Relaxed structures from a DFT study of these cases:
- dicarbonyl(methylcyclopentadienyl)(nitrosyl)molybdenum adsorbed on a full inhibitor layer of acetic acid (bound by AcOH + NH2* → C2H3O2* + NH3; 4.3 per nm²) on amorphous Si3N4 with 4.3 NH2 and 4.3 NH per nm²
- the reaction [C2H3O2]* + Mo(MeCp)(CO)2(NO) → [C2H3O2]Mo(MeCp)(CO)(NO)* + CO (Mo(MeCp)(CO)2(NO) = dicarbonyl(methylcyclopentadienyl)(nitrosyl)molybdenum) at a full inhibitor layer of acetic acid (bound by AcOH + NH2* → C2H3O2* + NH3; 4.3 per nm²) on amorphous Si3N4 with 4.3 NH2 and 4.3 NH per nm²
- the reaction Mo(MeCp)(CO)2(NO) → Mo(MeCp)(CO)(NO)* + CO (Mo(MeCp)(CO)2(NO) = dicarbonyl(methylcyclopentadienyl)(nitrosyl)molybdenum) at a full inhibitor layer of acetic acid (bound by AcOH + NH2* → C2H3O2* + NH3; 4.3 per nm²) on amorphous Si3N4 with 4.3 NH2 and 4.3 NH per nm²
- the reaction N-H* + Mo(MeCp)(CO)2(NO) → N-Mo(CO)2(NO)* + MeCpH (Mo(MeCp)(CO)2(NO) = dicarbonyl(methylcyclopentadienyl)(nitrosyl)molybdenum) at a full inhibitor layer of acetic acid (bound by AcOH + NH2* → C2H3O2* + NH3; 4.3 per nm²) on amorphous Si3N4 with 4.3 NH2 and 4.3 NH per nm²
- dicarbonyl(methylcyclopentadienyl)(nitrosyl)molybdenum adsorbed on a full inhibitor layer of acetic acid (bound by AcOH + NH2* → C2H3O2* + NH3; 4.3 per nm²), less one molecule per cell, on amorphous Si3N4 with 4.3 NH2 and 4.3 NH per nm²
- the reaction [C2H3O2]* + Mo(MeCp)(CO)2(NO) → [C2H3O2]Mo(MeCp)(CO)(NO)* + CO (Mo(MeCp)(CO)2(NO) = dicarbonyl(methylcyclopentadienyl)(nitrosyl)molybdenum) at a full inhibitor layer of acetic acid (bound by AcOH + NH2* → C2H3O2* + NH3; 4.3 per nm²), less one molecule per cell, on amorphous Si3N4 with 4.3 NH2 and 4.3 NH per nm²
- the reaction Mo(MeCp)(CO)2(NO) → Mo(MeCp)(CO)(NO)* + CO (Mo(MeCp)(CO)2(NO) = dicarbonyl(methylcyclopentadienyl)(nitrosyl)molybdenum) at a full inhibitor layer of acetic acid (bound by AcOH + NH2* → C2H3O2* + NH3; 4.3 per nm²), less one molecule per cell, on amorphous Si3N4 with 4.3 NH2 and 4.3 NH per nm²
- the reaction N-H* + Mo(MeCp)(CO)2(NO) → N-Mo(CO)2(NO)* + MeCpH (Mo(MeCp)(CO)2(NO) = dicarbonyl(methylcyclopentadienyl)(nitrosyl)molybdenum) at a full inhibitor layer of acetic acid (bound by AcOH + NH2* → C2H3O2* + NH3; 4.3 per nm²), less one molecule per cell, on amorphous Si3N4 with 4.3 NH2 and 4.3 NH per nm²

They can include metastable forms and reference structures, such as a clean host or a free molecule. Learned potentials proposed many of the starting structures, and made any amorphous part.

A slab (C16H39MoN43O11Si31), relaxed in r2SCAN+rVV10 with the first 39 atoms held:
141
Lattice="10.7284 0 0 0.5929 10.8538 0 0 0 27.5" pbc="T T F"
H 2.188 4.547 6
H 5.754 2.33 6.18
H 10.494 4.261 6.169
H 3.997 7.335 6.398
H 6.981 8.052 6.417
H 3.483 2.948 6.589
H 6.258 10.457 6.727
H 5.228 4.859 6.786
Si 1.007 4.577 6.898
H 1.956 8.568 7.009
H 10.335 1.802 7.178
N 3.734 6.919 7.282
Si 5.192 1.868 7.478
N 3.711 2.662 7.536
N 8.811 6.255 7.483
H 2.967 10.382 7.474
N 5.474 0.144 7.553
H 8.732 0.884 7.605
H 11.187 8.916 7.608
N 0.959 6.191 7.706
Si 7.428 7.49 7.714
N 8.138 0.096 7.828
Si 4.791 5.75 7.882
Si 2.231 7.385 7.867
N 10.335 8.554 8.019
N 1.193 3.546 8.275
Si 10.277 6.88 8.401
N 3.258 10.443 8.433
Si 10.619 2.415 8.501
N 6.178 6.616 8.522
Si 6.697 0.455 8.707
N 6.376 2.136 8.839
Si 2.889 3.427 8.774
Si 9.291 9.658 8.783
Si 8.696 4.95 8.914
N 7.897 8.588 8.904
N 9.094 3.269 8.985
N 3.942 4.813 9.137
N 2.371 7.853 9.543
Si 2.261 0.798 9.616
N 0.542 1.147 9.573
Si 3.476 9.264 9.642
Si 7.491 3.033 9.835
N 9.8 5.96 9.78
N 7.271 4.741 9.887
N 3.089 2.264 9.991
N 4.977 8.651 10.035
Si 6.636 8.919 10.036
Si 6.421 6.2 10.217
N 7.109 10.53 10.339
N 9.654 10.526 10.309
Si 3.935 5.085 10.83
N 3.404 10.565 10.815
Si 10.526 0.271 10.911
Si 1.965 7.067 11.103
N 7.03 7.593 11.094
N 5.007 6.289 11.234
N 2.307 5.338 11.28
Si 10.031 5.753 11.441
N 7.755 2.462 11.462
Si 8.436 10.323 11.497
Si 3.66 2.448 11.612
N 4.657 3.791 11.647
Si 4.698 7.941 11.639
N 11.106 7.057 11.732
N 0.954 9.696 11.655
N 10.524 4.111 11.786
N 3.03 7.992 12.136
N 4.733 1.25 12.189
N 10.462 1.375 12.281
Si 9.41 2.799 12.29
Si 1.439 4.226 12.309
N 8.962 8.854 12.345
Si 4.354 10.7 12.272
Si 10.638 8.559 12.439
Si 6.434 1.711 12.483
N 2.211 2.691 12.548
N 8.71 6.011 12.488
Si 7.942 7.5 12.505
H 4.876 4.104 12.591
N 5.26 9.276 12.63
N 7.39 0.369 12.883
Si 2.137 9.338 12.878
Si 1.266 1.398 13.21
H 8.576 5.3 13.205
N 2.914 10.836 13.333
H 5.398 9.107 13.62
H 7.751 10.648 13.682
O 6.257 2.704 13.842
N 9.002 3.364 13.855
O 1.286 4.888 13.863
O 7.038 7.575 13.929
N 0.865 8.736 13.887
O 3.485 4.974 14.307
H 8.274 2.959 14.417
H 9.761 3.724 14.418
H 9.258 0.64 14.454
H 0.968 7.982 14.551
O 0.883 1.902 14.745
C 2.336 5.074 14.678
C 5.85 2.171 15.023
C 7.659 7.699 15.124
O 5.66 0.985 15.171
O 8.861 7.621 15.243
O 3.574 8.29 15.168
H 10.923 10.433 15.311
C 9.756 0.504 15.415
C 10.667 1.654 15.679
H 4.946 3.933 15.759
C 5.708 3.217 16.078
C 1.909 5.376 16.079
H 1.082 6.088 16.081
H 6.312 8.99 16.123
H 9.017 0.419 16.209
H 6.646 3.771 16.171
H 5.843 7.298 16.174
C 6.698 7.972 16.235
N 3.262 8.788 16.192
H 1.53 4.447 16.519
O 10.616 2.361 16.658
H 2.749 5.752 16.658
O 3.037 1.544 16.995
H 5.436 2.761 17.024
H 10.568 8.788 17
H 7.198 7.888 17.196
C 2.724 0.471 17.253
Mo 2.729 9.496 17.768
C 11.141 8.996 17.893
H 10.385 0.363 18.131
H 1.114 6.962 18.511
C 0.623 10.267 18.485
C 4.485 9.203 18.615
C 1.09 8.027 18.69
O 5.475 9 19.17
C 1.425 10.078 19.651
C 1.711 8.689 19.782
H 1.741 10.851 20.335
H 2.944 7.127 20.588
C 2.441 8.038 20.911
H 3.186 8.706 21.343
H 1.736 7.768 21.702

A slab (C16H39MoN43O11Si31), relaxed in r2SCAN+rVV10 with the first 39 atoms held:
141
Lattice="10.7284 0 0 0.5929 10.8538 0 0 0 27.5" pbc="T T F"
H 2.188 4.547 6
H 5.754 2.33 6.18
H 10.494 4.261 6.169
H 3.997 7.335 6.398
H 6.981 8.052 6.417
H 3.483 2.948 6.589
H 6.258 10.457 6.727
H 5.228 4.859 6.786
Si 1.007 4.577 6.898
H 1.956 8.568 7.009
H 10.335 1.802 7.178
N 3.734 6.919 7.282
Si 5.192 1.868 7.478
N 3.711 2.662 7.536
N 8.811 6.255 7.483
H 2.967 10.382 7.474
N 5.474 0.144 7.553
H 8.732 0.884 7.605
H 11.187 8.916 7.608
N 0.959 6.191 7.706
Si 7.428 7.49 7.714
N 8.138 0.096 7.828
Si 4.791 5.75 7.882
Si 2.231 7.385 7.867
N 10.335 8.554 8.019
N 1.193 3.546 8.275
Si 10.277 6.88 8.401
N 3.258 10.443 8.433
Si 10.619 2.415 8.501
N 6.178 6.616 8.522
Si 6.697 0.455 8.707
N 6.376 2.136 8.839
Si 2.889 3.427 8.774
Si 9.291 9.658 8.783
Si 8.696 4.95 8.914
N 7.897 8.588 8.904
N 9.094 3.269 8.985
N 3.942 4.813 9.137
N 2.371 7.853 9.543
Si 2.26 0.796 9.617
N 0.539 1.147 9.574
Si 3.48 9.262 9.637
Si 7.493 3.033 9.84
N 9.798 5.959 9.787
N 7.271 4.741 9.884
N 3.089 2.26 9.987
N 4.977 8.64 10.031
Si 6.637 8.915 10.034
Si 6.419 6.196 10.213
N 7.102 10.527 10.335
N 9.643 10.528 10.317
Si 3.931 5.092 10.828
N 3.41 10.56 10.814
Si 10.52 0.276 10.912
Si 1.959 7.071 11.102
N 7.051 7.58 11.077
N 5.008 6.292 11.238
N 2.297 5.342 11.267
Si 10.033 5.742 11.447
N 7.759 2.478 11.473
Si 8.42 10.326 11.505
Si 3.669 2.452 11.604
N 4.659 3.796 11.63
Si 4.691 7.94 11.639
N 0.953 9.684 11.616
N 11.103 7.055 11.743
N 10.515 4.104 11.821
N 3.025 7.995 12.146
N 4.74 1.256 12.181
N 10.485 1.362 12.298
Si 9.397 2.76 12.337
Si 1.439 4.226 12.302
Si 4.37 10.707 12.265
Si 10.63 8.569 12.426
N 8.949 8.855 12.369
Si 6.438 1.732 12.505
N 2.216 2.7 12.532
N 8.71 6 12.504
Si 7.935 7.49 12.5
H 4.899 4.099 12.571
N 5.266 9.276 12.612
Si 2.128 9.363 12.846
N 7.363 0.366 12.875
Si 1.294 1.4 13.202
N 2.928 10.834 13.322
H 8.774 5.517 13.395
H 5.567 9.147 13.568
H 7.828 10.686 13.72
O 6.203 2.781 13.806
O 1.352 4.917 13.864
O 6.992 7.55 13.896
N 0.855 8.791 13.869
N 8.949 3.018 13.958
O 3.554 5.295 14.116
H 8.151 3.581 14.203
C 2.418 5.356 14.536
H 9.684 3.081 14.645
H 0.929 8.123 14.621
O 0.79 1.827 14.748
H 9.019 0.445 15.025
C 5.824 2.256 15.001
C 7.029 6.784 15.009
O 5.67 1.066 15.154
O 7.894 5.972 15.238
H 4.97 6.636 15.385
O 2.818 2.433 15.524
C 1.631 2.319 15.695
H 4.949 4.045 15.689
H 7.403 9.907 15.711
C 9.539 10.547 15.8
C 2.072 5.932 15.88
C 5.851 7.045 15.892
C 5.667 3.305 16.046
H 0.996 6.026 16.02
H 2.56 6.901 15.994
H 5.694 8.117 16.027
H 6.623 3.812 16.198
C 8.384 9.803 16.15
H 2.481 5.272 16.648
H 0.891 10.481 16.613
H 0.199 3.523 16.712
C 10.597 10.134 16.659
H 5.982 6.55 16.85
C 0.899 2.714 16.936
H 5.32 2.855 16.971
C 8.736 8.928 17.227
H 0.296 1.883 17.306
C 10.106 9.13 17.539
H 1.604 3.034 17.699
H 8.083 8.22 17.717
O 8.547 3.298 17.797
N 8.443 2.13 17.89
Mo 8.302 0.324 17.969
H 0.592 7.472 18.108
C 6.414 0.442 18.545
C 10.902 8.378 18.554
O 5.3 0.497 18.824
H 1.002 8.977 18.934
H 10.286 8.071 19.399
C 8.897 0.268 19.856
O 9.297 0.194 20.932

A slab (C16H39MoN43O11Si31), relaxed in r2SCAN+rVV10 with the first 39 atoms held:
141
Lattice="10.7284 0 0 0.5929 10.8538 0 0 0 27.5" pbc="T T F"
H 2.188 4.547 6
H 5.754 2.33 6.18
H 10.494 4.261 6.169
H 3.997 7.335 6.398
H 6.981 8.052 6.417
H 3.483 2.948 6.589
H 6.258 10.457 6.727
H 5.228 4.859 6.786
Si 1.007 4.577 6.898
H 1.956 8.568 7.009
H 10.335 1.802 7.178
N 3.734 6.919 7.282
Si 5.192 1.868 7.478
N 3.711 2.662 7.536
N 8.811 6.255 7.483
H 2.967 10.382 7.474
N 5.474 0.144 7.553
H 8.732 0.884 7.605
H 11.187 8.916 7.608
N 0.959 6.191 7.706
Si 7.428 7.49 7.714
N 8.138 0.096 7.828
Si 4.791 5.75 7.882
Si 2.231 7.385 7.867
N 10.335 8.554 8.019
N 1.193 3.546 8.275
Si 10.277 6.88 8.401
N 3.258 10.443 8.433
Si 10.619 2.415 8.501
N 6.178 6.616 8.522
Si 6.697 0.455 8.707
N 6.376 2.136 8.839
Si 2.889 3.427 8.774
Si 9.291 9.658 8.783
Si 8.696 4.95 8.914
N 7.897 8.588 8.904
N 9.094 3.269 8.985
N 3.942 4.813 9.137
N 2.371 7.853 9.543
Si 2.261 0.798 9.616
N 0.542 1.147 9.574
Si 3.476 9.264 9.642
Si 7.491 3.033 9.835
N 9.8 5.96 9.78
N 7.272 4.741 9.887
N 3.089 2.264 9.991
N 4.977 8.65 10.035
Si 6.636 8.919 10.035
Si 6.421 6.2 10.216
N 7.109 10.53 10.339
N 9.654 10.526 10.309
Si 3.935 5.085 10.83
N 3.404 10.565 10.815
Si 10.526 0.271 10.911
Si 1.965 7.067 11.103
N 7.031 7.593 11.093
N 5.007 6.288 11.234
N 2.307 5.337 11.279
Si 10.032 5.753 11.441
N 7.755 2.461 11.463
Si 8.436 10.323 11.498
Si 3.661 2.448 11.611
N 4.657 3.791 11.648
Si 4.698 7.94 11.64
N 11.106 7.056 11.732
N 0.954 9.696 11.655
N 10.524 4.11 11.786
N 3.03 7.991 12.137
N 4.734 1.249 12.187
N 10.463 1.375 12.282
Si 9.41 2.799 12.29
Si 1.439 4.225 12.307
N 8.961 8.853 12.346
Si 4.355 10.7 12.271
Si 10.637 8.558 12.438
Si 6.434 1.71 12.483
N 2.212 2.69 12.547
N 8.711 6.01 12.488
Si 7.942 7.499 12.505
H 4.874 4.104 12.592
N 5.261 9.275 12.63
N 7.391 0.369 12.884
Si 2.137 9.338 12.877
Si 1.268 1.397 13.21
H 8.576 5.299 13.205
N 2.916 10.835 13.333
H 5.397 9.107 13.62
H 7.749 10.647 13.681
O 6.256 2.701 13.845
N 9.001 3.362 13.855
O 1.288 4.887 13.862
O 7.033 7.57 13.928
N 0.864 8.736 13.886
O 3.487 4.977 14.309
H 8.266 2.965 14.412
H 9.756 3.725 14.421
H 9.271 0.632 14.456
H 0.967 7.982 14.55
O 0.888 1.904 14.745
C 2.336 5.073 14.678
C 5.841 2.165 15.021
C 7.65 7.68 15.125
O 5.645 0.979 15.163
O 8.853 7.618 15.246
O 3.571 8.267 15.172
H 10.934 10.438 15.335
C 9.763 0.508 15.422
C 10.67 1.662 15.68
H 4.975 3.951 15.749
C 5.703 3.206 16.082
C 1.904 5.37 16.078
H 1.09 6.097 16.076
H 6.286 8.941 16.142
H 9.019 0.431 16.213
H 6.658 3.722 16.208
H 5.836 7.242 16.161
C 6.683 7.925 16.239
N 3.247 8.754 16.196
H 1.504 4.444 16.506
O 10.617 2.375 16.654
H 2.744 5.73 16.668
O 3.024 1.5 17.02
H 5.391 2.75 17.015
H 10.542 8.789 16.98
H 7.18 7.829 17.199
C 2.71 0.426 17.274
Mo 2.705 9.452 17.775
C 11.112 8.977 17.88
H 10.381 0.34 18.15
H 1.055 6.925 18.468
C 0.608 10.236 18.492
C 4.455 9.141 18.626
C 1.044 7.987 18.664
O 5.44 8.925 19.184
C 1.402 10.018 19.659
C 1.67 8.624 19.768
H 1.723 10.777 20.357
H 2.86 7.021 20.553
C 2.387 7.944 20.887
H 3.155 8.585 21.32
H 1.679 7.689 21.681

A slab (C8H32N42O8Si31), relaxed in r2SCAN+rVV10 with the first 39 atoms held:
121
Lattice="10.7284 0 0 0.5929 10.8538 0 0 0 25" pbc="T T F"
H 2.188 4.547 6
H 5.754 2.33 6.18
H 10.494 4.261 6.169
H 3.997 7.335 6.398
H 6.981 8.052 6.418
H 3.483 2.948 6.589
H 6.258 10.457 6.727
H 5.228 4.859 6.786
Si 1.007 4.577 6.898
H 1.956 8.568 7.009
H 10.335 1.802 7.179
N 3.734 6.919 7.282
Si 5.192 1.868 7.478
N 3.711 2.662 7.536
N 8.811 6.255 7.483
H 2.967 10.382 7.474
N 5.474 0.144 7.553
H 8.732 0.884 7.606
H 11.187 8.916 7.608
N 0.959 6.191 7.706
Si 7.428 7.49 7.714
N 8.138 0.096 7.828
Si 4.791 5.75 7.882
Si 2.231 7.385 7.867
N 10.335 8.554 8.019
N 1.193 3.546 8.275
Si 10.277 6.88 8.401
N 3.258 10.443 8.433
Si 10.619 2.415 8.501
N 6.178 6.616 8.522
Si 6.697 0.455 8.707
N 6.376 2.136 8.839
Si 2.889 3.427 8.774
Si 9.291 9.658 8.783
Si 8.696 4.95 8.914
N 7.897 8.588 8.904
N 9.094 3.269 8.985
N 3.942 4.813 9.137
N 2.371 7.853 9.543
Si 2.259 0.796 9.617
N 0.539 1.146 9.575
Si 3.476 9.263 9.64
Si 7.493 3.033 9.835
N 9.801 5.959 9.78
N 7.271 4.74 9.885
N 3.088 2.262 9.989
N 4.975 8.648 10.03
Si 6.634 8.92 10.033
Si 6.42 6.199 10.214
N 7.106 10.53 10.341
N 9.648 10.521 10.314
Si 3.934 5.087 10.829
N 3.401 10.562 10.815
Si 10.521 0.271 10.913
Si 1.966 7.068 11.106
N 7.032 7.592 11.084
N 5.008 6.289 11.234
N 2.307 5.339 11.28
Si 10.034 5.747 11.44
N 7.758 2.461 11.463
Si 8.431 10.316 11.505
Si 3.664 2.449 11.608
N 4.658 3.793 11.644
Si 4.704 7.94 11.638
N 0.948 9.688 11.639
N 11.106 7.054 11.736
N 10.526 4.104 11.785
N 3.034 7.995 12.144
N 4.739 1.252 12.182
N 10.468 1.368 12.291
Si 9.414 2.793 12.298
Si 1.44 4.225 12.31
Si 4.359 10.704 12.269
Si 10.635 8.555 12.442
N 8.955 8.844 12.366
Si 6.439 1.711 12.485
N 2.219 2.692 12.547
N 8.709 6.001 12.481
Si 7.933 7.485 12.501
H 4.883 4.105 12.587
N 5.265 9.281 12.619
N 7.395 0.37 12.888
Si 2.131 9.352 12.857
Si 1.274 1.401 13.219
H 8.585 5.296 13.206
N 2.92 10.834 13.329
H 5.511 9.141 13.59
H 7.786 10.661 13.704
O 6.252 2.706 13.843
N 9.007 3.349 13.863
O 1.275 4.887 13.86
O 6.947 7.498 13.867
N 0.87 8.754 13.881
O 3.463 5.079 14.32
H 8.283 2.939 14.426
H 9.754 3.731 14.428
H 9.419 0.459 14.621
H 0.959 8.035 14.585
O 0.923 1.918 14.749
C 2.305 5.122 14.685
C 5.79 2.167 15.001
O 5.586 0.982 15.129
C 7.45 7.323 15.113
O 8.634 7.256 15.33
C 9.875 0.521 15.611
C 10.709 1.753 15.711
H 4.931 3.975 15.694
H 11.1 10.489 15.702
H 5.576 6.57 15.796
C 5.608 3.201 16.062
C 1.851 5.406 16.079
H 1.018 6.11 16.079
C 6.36 7.248 16.137
H 5.908 8.238 16.243
H 6.568 3.679 16.271
H 9.115 0.526 16.388
H 1.457 4.473 16.497
O 10.611 2.586 16.576
H 2.675 5.774 16.685
H 5.218 2.741 16.966
H 6.765 6.935 17.095

A slab (C8H32N42O8Si31), relaxed in r2SCAN+rVV10 with the first 39 atoms held:
121
Lattice="10.7284 0 0 0.5929 10.8538 0 0 0 25" pbc="T T F"
H 2.188 4.547 6
H 5.754 2.33 6.18
H 10.494 4.261 6.169
H 3.997 7.335 6.398
H 6.981 8.052 6.418
H 3.483 2.948 6.589
H 6.258 10.457 6.727
H 5.228 4.859 6.786
Si 1.007 4.577 6.898
H 1.956 8.568 7.009
H 10.335 1.802 7.179
N 3.734 6.919 7.282
Si 5.192 1.868 7.478
N 3.711 2.662 7.536
N 8.811 6.255 7.483
H 2.967 10.382 7.474
N 5.474 0.144 7.553
H 8.732 0.884 7.606
H 11.187 8.916 7.608
N 0.959 6.191 7.706
Si 7.428 7.49 7.714
N 8.138 0.096 7.828
Si 4.791 5.75 7.882
Si 2.231 7.385 7.867
N 10.335 8.554 8.019
N 1.193 3.546 8.275
Si 10.277 6.88 8.401
N 3.258 10.443 8.433
Si 10.619 2.415 8.501
N 6.178 6.616 8.522
Si 6.697 0.455 8.707
N 6.376 2.136 8.839
Si 2.889 3.427 8.774
Si 9.291 9.658 8.783
Si 8.696 4.95 8.914
N 7.897 8.588 8.904
N 9.094 3.269 8.985
N 3.942 4.813 9.137
N 2.371 7.853 9.543
Si 2.261 0.795 9.616
N 0.54 1.139 9.562
Si 3.484 9.26 9.634
Si 7.492 3.034 9.837
N 9.796 5.963 9.786
N 7.27 4.742 9.881
N 3.08 2.266 9.998
N 4.979 8.634 10.024
Si 6.638 8.918 10.035
Si 6.421 6.197 10.212
N 7.104 10.53 10.341
N 9.643 10.517 10.313
Si 3.934 5.09 10.83
N 3.419 10.56 10.81
Si 10.518 0.27 10.899
Si 1.967 7.069 11.105
N 7.051 7.582 11.078
N 5.013 6.289 11.241
N 2.307 5.341 11.285
Si 10.041 5.739 11.443
N 7.756 2.484 11.467
Si 8.424 10.319 11.511
Si 3.667 2.453 11.616
N 4.657 3.796 11.638
Si 4.699 7.94 11.637
N 0.96 9.687 11.615
N 11.111 7.053 11.741
N 10.524 4.102 11.804
N 3.033 7.995 12.145
N 4.743 1.261 12.198
N 10.482 1.364 12.268
Si 9.4 2.762 12.331
Si 1.437 4.229 12.319
Si 4.376 10.707 12.259
Si 10.642 8.567 12.425
N 8.962 8.849 12.367
Si 6.451 1.732 12.507
N 8.718 5.997 12.501
Si 7.946 7.488 12.494
N 2.224 2.701 12.572
H 4.906 4.103 12.576
N 5.265 9.278 12.604
Si 2.135 9.363 12.845
N 7.354 0.351 12.873
Si 1.27 1.388 13.191
N 2.932 10.839 13.316
H 8.789 5.522 13.395
H 5.67 9.179 13.524
O 6.223 2.779 13.813
H 7.987 10.778 13.784
N 8.948 3.023 13.943
O 1.31 4.923 13.869
O 7.004 7.569 13.888
N 0.864 8.792 13.872
H 8.209 3.663 14.179
O 3.505 5.15 14.287
C 2.345 5.276 14.634
H 0.967 8.1 14.598
O 0.716 1.79 14.7
H 9.639 2.945 14.675
C 5.979 2.271 15.042
C 6.997 6.792 14.992
H 3.278 2.525 15.141
O 5.821 1.087 15.236
O 7.819 5.931 15.207
H 4.929 6.795 15.377
H 2.998 0.928 15.79
C 1.304 2.229 15.838
H 5.209 4.096 15.802
C 2.773 1.983 15.945
H 0.975 6.33 15.91
C 5.844 7.119 15.884
C 1.92 5.792 15.974
H 5.78 8.196 16.045
C 5.936 3.333 16.09
H 6.907 3.828 16.148
H 2.701 6.409 16.412
H 1.736 4.932 16.624
O 0.631 2.786 16.666
H 5.943 6.596 16.831
H 3.14 2.319 16.91
H 5.682 2.895 17.051

A slab (C16H39MoN43O11Si31), relaxed in r2SCAN+rVV10 with the first 39 atoms held:
141
Lattice="10.7284 0 0 0.5929 10.8538 0 0 0 27.5" pbc="T T F"
H 2.188 4.547 6
H 5.754 2.33 6.18
H 10.494 4.261 6.169
H 3.997 7.335 6.398
H 6.981 8.052 6.417
H 3.483 2.948 6.589
H 6.258 10.457 6.727
H 5.228 4.859 6.786
Si 1.007 4.577 6.898
H 1.956 8.568 7.009
H 10.335 1.802 7.178
N 3.734 6.919 7.282
Si 5.192 1.868 7.478
N 3.711 2.662 7.536
N 8.811 6.255 7.483
H 2.967 10.382 7.474
N 5.474 0.144 7.553
H 8.732 0.884 7.605
H 11.187 8.916 7.608
N 0.959 6.191 7.706
Si 7.428 7.49 7.714
N 8.138 0.096 7.828
Si 4.791 5.75 7.882
Si 2.231 7.385 7.867
N 10.335 8.554 8.019
N 1.193 3.546 8.275
Si 10.277 6.88 8.401
N 3.258 10.443 8.433
Si 10.619 2.415 8.501
N 6.178 6.616 8.522
Si 6.697 0.455 8.707
N 6.376 2.136 8.839
Si 2.889 3.427 8.774
Si 9.291 9.658 8.783
Si 8.696 4.95 8.914
N 7.897 8.588 8.904
N 9.094 3.269 8.985
N 3.942 4.813 9.137
N 2.371 7.853 9.543
Si 2.25 0.792 9.62
N 0.531 1.139 9.575
Si 3.477 9.264 9.637
Si 7.485 3.035 9.848
N 9.799 5.961 9.786
N 7.273 4.746 9.888
N 3.086 2.254 9.983
N 4.971 8.64 10.019
Si 6.63 8.921 10.029
Si 6.421 6.203 10.212
N 7.113 10.528 10.34
N 9.659 10.486 10.318
Si 3.951 5.081 10.83
N 3.38 10.553 10.825
Si 10.505 0.288 10.926
Si 1.981 7.059 11.091
N 7.033 7.595 11.084
N 5.013 6.292 11.242
N 2.321 5.339 11.263
Si 10.041 5.745 11.449
N 7.741 2.477 11.477
Si 8.433 10.279 11.504
Si 3.68 2.448 11.594
N 4.691 3.778 11.613
Si 4.707 7.946 11.64
N 0.396 7.053 11.721
N 0.917 9.721 11.727
N 10.554 4.119 11.81
N 3.024 7.997 12.146
N 4.732 1.244 12.179
N 10.461 1.396 12.278
Si 9.401 2.813 12.324
Si 1.468 4.236 12.312
Si 4.34 10.71 12.284
Si 10.626 8.531 12.426
N 8.96 8.812 12.376
Si 6.44 1.677 12.5
N 2.237 2.697 12.536
N 8.743 6.009 12.527
Si 7.923 7.462 12.511
H 4.922 4.085 12.558
N 5.22 9.286 12.622
N 7.358 0.305 12.855
Si 2.134 9.351 12.88
Si 1.26 1.423 13.201
H 8.585 5.261 13.217
N 2.891 10.845 13.347
H 5.791 9.252 13.451
N 8.951 3.414 13.846
H 8.074 10.778 13.78
O 6.271 2.581 13.913
O 1.446 4.939 13.87
O 6.959 7.623 13.859
N 0.901 8.558 13.929
O 3.686 5.055 14.041
H 1.175 7.604 14.154
H 8.072 3.145 14.255
C 2.588 5.182 14.541
H 9.671 3.413 14.56
O 0.73 1.957 14.662
C 6.47 6.754 14.789
O 6.868 5.626 14.893
H 4.496 7.461 14.994
O 5.601 0.783 15.099
C 5.93 1.946 15.072
H 3.272 2.638 15.166
H 9.393 6.616 15.318
O 8.809 1.072 15.55
C 9.506 0.135 15.568
C 5.398 7.397 15.609
H 7.893 8.854 15.612
C 1.272 2.408 15.821
H 2.945 1.091 15.93
C 2.362 5.624 15.948
H 5.668 8.412 15.9
C 2.733 2.159 15.988
H 5.612 3.816 16.042
H 2.095 6.687 15.965
Mo 10.879 9.268 15.981
C 9.469 7.345 16.115
C 6.053 2.843 16.255
C 8.672 8.509 16.271
H 7.117 3.016 16.441
H 1.542 5.065 16.393
H 3.275 5.493 16.522
H 5.189 6.796 16.488
O 0.562 2.987 16.6
N 1.746 9.828 16.584
H 3.067 2.554 16.943
H 5.61 2.368 17.126
O 2.769 10.107 17.131
C 10.37 7.278 17.205
H 7.276 0.098 17.351
H 11.056 6.478 17.418
C 9.088 9.195 17.462
C 10.157 8.434 18.012
C 7.807 5.403 18.122
C 8.391 10.352 18.096
O 7.095 6.249 18.346
H 8.498 0.144 18.626
H 7.649 9.989 18.813
H 10.69 8.675 18.92
